Relaxed structures: GaAs/Al0.125Ga0.875As0.25P0.75 on GaAs(001)

Each layer is strained to the substrate's lattice, and an alloy is one quasirandom cell.

A superlattice of the two layers (Al4As31Ga44P17), relaxed in r2SCAN:
96
Lattice="7.9917 0 0 0 7.9917 0 0 0 32.9878" pbc="T T T"
Ga 3.998 4.001 0.715
Ga 7.989 7.947 0.717
Ga 3.999 7.987 0.685
Ga 7.99 4.04 0.751
As 2.007 4.005 2.138
As 5.985 4.006 2.141
As 2.006 7.982 2.113
As 5.986 7.981 2.118
Ga 1.999 1.993 3.526
Ga 5.993 1.993 3.528
Ga 2.008 5.998 3.544
Ga 5.984 5.997 3.547
As 0.001 1.995 4.939
As 3.996 1.994 4.941
As 0.001 5.997 4.944
As 3.996 5.997 4.962
Ga 0 0.001 6.355
Ga 3.996 0.004 6.361
Ga 0 3.995 6.351
Ga 3.996 3.992 6.357
As 1.997 0.002 7.766
As 5.995 0.002 7.766
As 1.997 3.994 7.766
As 5.995 3.994 7.766
Ga 1.997 1.997 9.176
Ga 5.995 1.997 9.177
Ga 1.998 5.995 9.174
Ga 5.994 5.995 9.175
As 0 1.995 10.585
As 3.995 1.995 10.586
As 0 5.997 10.586
As 3.996 5.997 10.586
Ga 0.001 0.001 12.002
Ga 3.995 0 12.003
Ga 0 3.994 11.988
Ga 3.995 3.996 11.991
As 1.997 0.002 13.418
As 5.994 0.002 13.414
As 1.995 3.994 13.398
As 5.996 3.993 13.395
Ga 1.996 2.007 14.823
Ga 5.995 2.006 14.819
Ga 1.991 5.984 14.815
Ga 5.999 5.985 14.809
As 3.998 2.014 16.23
As 7.989 2.019 16.237
As 3.998 5.977 16.207
As 7.987 5.972 16.232
Ga -0.001 7.989 17.606
Ga 3.995 7.979 17.593
Ga 4.001 4.009 17.661
Al 7.986 3.998 17.685
P 2.008 4.006 18.981
P 5.982 4.005 19.002
As 2.005 7.984 19.004
As 5.985 7.982 19.003
Ga 5.943 2.044 20.349
Al 2.045 2.056 20.33
Ga 2.002 5.938 20.367
Ga 5.988 5.947 20.385
As 0.008 2.02 21.684
P 3.985 2.021 21.694
P 0.008 5.97 21.69
P 3.986 5.973 21.694
Ga 3.993 4.001 23.039
Ga 0.044 7.947 23.014
Ga 3.951 7.989 22.983
Ga 0.001 4.038 23.07
P 2.003 4.003 24.361
P 5.988 4.004 24.361
P 2.004 7.984 24.358
As 5.986 7.984 24.358
Ga 1.998 2.006 25.67
Ga 5.995 2.048 25.706
Ga 5.989 5.944 25.716
Ga 2.004 5.986 25.681
P 0.009 2.018 27.008
P 3.989 2.018 27.002
P 0.008 5.974 27.009
P 3.989 5.973 27.002
Ga 0.001 0 28.281
Ga 3.987 4.004 28.349
Ga 3.995 7.984 28.268
Al 0.011 3.996 28.359
P 2.006 4.002 29.682
P 5.987 4.002 29.662
As 2.006 7.987 29.679
As 5.987 7.985 29.673
Al 2.048 2.046 31.019
Ga 5.946 2.048 31.012
Ga 5.991 5.944 31.045
Ga 2.002 5.948 31.052
As -0.001 2.013 32.365
P 3.999 2.014 32.371
P 3.998 5.978 32.367
P 7.99 5.975 32.366
